Relaxed structures from a DFT study of the gas-phase ligand exchange Si(CH3)4 + BH3 → SiH(CH3)3 + BH2CH3

They can include metastable forms and fragments. Learned potentials proposed many of the starting structures.

The products' complex (1 B, 4 C, 15 H and 1 Si atoms, singlet), relaxed in ωB97X-D3(BJ):
21
pbc="F F F"
C 0.709 -1.748 1.947
H -0.387 -1.799 2.059
H 1.123 -1.623 2.961
H 1.05 -2.732 1.586
Si -0.193 0.387 -0.521
C 0.692 1.984 -0.87
H 1.73 1.78 -1.177
H 0.194 2.521 -1.694
H 0.723 2.637 0.014
C -0.61 -0.429 -2.16
H -1.321 0.197 -2.724
H 0.289 -0.564 -2.783
H -1.074 -1.417 -2.013
C -1.763 0.504 0.47
H -2.554 0.953 -0.152
H -2.105 -0.497 0.772
H -1.635 1.112 1.377
B 1.207 -0.541 1.016
H 0.755 0.553 1.326
H 0.785 -0.846 -0.19
H 2.383 -0.431 0.757
